Relaxed structures: P6222 NbGe2(0001) on Pm-3m PdCu3(111)

1 cell of NbGe2(0001) on 1 of PdCu3(111), with [2-1-10] along [10-1]; the film is strained by +4.6% and +4.6% in the plane and −2.0% along its normal. The learned potential PET-MAD placed the film on the substrate, for up to three pairs of terminations. DFT then relaxed up to 6 Å on each side of the interface, with the rest of the substrate held and the rest of the film rigid, and the same atoms of each slab alone.

The interface (18 Cu, 12 Ge, 6 Nb and 6 Pd atoms), relaxed in r2SCAN+rVV10:
42
Lattice="5.1834 0 0 -2.5917 4.489 0 0 0 38.4" pbc="T T F"
Pd 2.592 1.5 7.35
Cu -0.001 1.469 7.403
Cu -1.323 3.76 7.405
Cu 1.32 3.759 7.403
Cu 1.304 0.757 9.469
Cu 3.878 0.756 9.469
Pd 0 2.996 9.47
Cu 2.591 2.986 9.468
Pd 0.001 0.002 11.555
Cu 2.592 0 11.566
Cu -1.296 2.246 11.565
Cu 1.293 2.248 11.566
Cu 0.001 1.507 13.636
Pd 2.593 1.499 13.688
Cu -1.304 3.744 13.667
Cu 1.307 3.749 13.655
Cu 1.245 0.735 15.748
Cu 3.956 0.739 15.746
Pd 0.019 2.987 15.729
Cu 2.601 3.002 15.827
Cu 2.59 0.124 17.629
Cu -1.287 2.271 17.861
Cu 1.269 2.267 17.901
Pd 5.171 0.002 18.133
Ge 0.025 1.603 19.99
Ge 2.537 2.81 19.971
Nb -0.024 4.421 20.123
Ge 1.22 0.666 22.235
Nb 3.861 2.196 22.24
Ge 1.336 3.732 22.236
Nb 1.272 2.199 24.446
Ge 3.87 0.686 24.462
Ge -1.325 3.711 24.461
Ge -0.017 1.439 26.678
Ge 2.566 2.955 26.678
Nb -0.025 4.441 26.679
Ge 1.284 0.669 28.864
Nb 3.867 2.198 28.893
Ge 1.267 3.731 28.867
Nb 1.274 2.194 30.905
Ge 3.83 0.614 31.112
Ge -1.267 3.798 31.116

The strained slab of P6222 NbGe2(0001) alone (12 Ge and 6 Nb atoms), relaxed in r2SCAN+rVV10:
18
Lattice="5.1834 0 0 -2.5917 4.489 0 0 0 25.6" pbc="T T F"
Ge 0.151 1.451 7.157
Ge 2.407 3.002 7.16
Nb -0.019 4.468 7.453
Nb 3.868 2.223 9.399
Ge 1.211 0.746 9.469
Ge 1.34 3.702 9.47
Ge 3.865 0.734 11.671
Nb 1.276 2.223 11.701
Ge -1.314 3.711 11.67
Ge -0.014 1.464 13.904
Ge 2.569 2.98 13.905
Nb -0.022 4.466 13.906
Ge 1.288 0.694 16.09
Nb 3.87 2.223 16.119
Ge 1.271 3.756 16.094
Nb 1.277 2.219 18.131
Ge 3.834 0.638 18.338
Ge -1.264 3.823 18.342
